Relaxed structures from a DFT study of the gas-phase ligand exchange ZrF4 + Al(C2H5)3 → Zr(C2H5)F3 + Al(C2H5)2F

They can include metastable forms and fragments. Learned potentials proposed many of the starting structures.

A free molecule (2 C, 3 F, 5 H and 1 Zr atoms, singlet), relaxed in ωB97X-D3(BJ):
11
pbc="F F F"
Zr 1.159 1.116 -0.165
C -0.837 0.213 -0.054
H -1.426 0.688 0.752
H -1.39 0.39 -0.996
C -0.649 -1.291 0.206
H -0.109 -1.478 1.15
H -1.609 -1.829 0.279
H -0.074 -1.777 -0.602
F 2.033 0.224 -1.609
F 0.937 2.982 -0.489
F 1.965 0.761 1.528

The products' complex (1 Al, 6 C, 4 F, 15 H and 1 Zr atoms, singlet), relaxed in ωB97X-D3(BJ):
27
pbc="F F F"
Zr -0.341 -0.032 -2.079
F 0.903 -0.175 -3.514
F -0.718 0.671 -0.083
F 1.138 -0.761 -0.696
F -1.528 1.316 -2.716
Al 0.852 0.295 0.758
C 1.92 1.884 0.378
H 2.99 1.703 0.577
H 1.631 2.717 1.043
C 1.73 2.304 -1.092
H 0.674 2.544 -1.32
H 2.298 3.209 -1.365
H 2.074 1.521 -1.793
C 0.547 -0.718 2.386
H 1.508 -1.1 2.776
H -0.05 -1.617 2.147
C -0.166 0.112 3.469
H -0.345 -0.464 4.392
H 0.423 1.001 3.754
H -1.147 0.477 3.122
C -1.533 -1.858 -2.197
H -2.224 -1.789 -3.057
H -0.841 -2.694 -2.411
C -2.297 -2.091 -0.884
H -2.99 -1.262 -0.66
H -2.898 -3.015 -0.912
H -1.612 -2.182 -0.023

An intermediate (1 Al, 6 C, 4 F, 15 H and 1 Zr atoms, singlet), relaxed in ωB97X-D3(BJ):
27
pbc="F F F"
Zr 1.405 -2.135 -0.082
F 3.231 -1.903 0.371
F 1.58 -0.37 -1.278
F 0.976 -3.381 1.311
F 1.224 -3.209 -1.638
Al 0.326 0.659 -0.494
C -0.51 -0.925 0.651
H -0.209 -1.289 1.651
H -1.105 -0.036 0.937
C -1.463 -1.933 -0.024
H -2.239 -2.297 0.665
H -0.972 -2.852 -0.404
H -1.952 -1.476 -0.897
C -1.036 1.169 -1.798
H -1.258 0.331 -2.483
H -0.612 1.96 -2.444
C -2.333 1.681 -1.148
H -2.142 2.531 -0.471
H -3.076 2.022 -1.888
H -2.827 0.9 -0.544
C 1.22 1.835 0.783
H 1.763 2.631 0.242
H 0.459 2.366 1.386
C 2.192 1.085 1.71
H 2.673 1.742 2.453
H 1.682 0.292 2.288
H 3.003 0.6 1.144

An intermediate (1 Al, 6 C, 4 F, 15 H and 1 Zr atoms, singlet), relaxed in ωB97X-D3(BJ):
27
pbc="F F F"
Zr 0.562 0.082 -2.536
F 1.667 -1.477 -2.603
F -0.508 1.671 -1.474
F -0.924 -0.361 -3.647
F 1.557 1.364 -3.539
Al -0.08 0.737 0.004
C -0.668 1.378 1.739
H 0.101 2.057 2.149
H -1.561 2.011 1.587
C -0.983 0.267 2.756
H -1.32 0.672 3.724
H -0.101 -0.363 2.961
H -1.778 -0.405 2.393
C -0.84 -1.028 -0.63
H -0.573 -1.552 0.31
H -0.511 -1.772 -1.38
C -2.368 -0.853 -0.72
H -2.658 -0.422 -1.69
H -2.907 -1.807 -0.603
H -2.745 -0.171 0.061
C 1.91 0.636 -0.385
H 2.539 0.688 -1.295
H 2.138 1.614 0.083
C 2.417 -0.512 0.506
H 3.481 -0.404 0.77
H 1.859 -0.568 1.458
H 2.294 -1.483 0.002
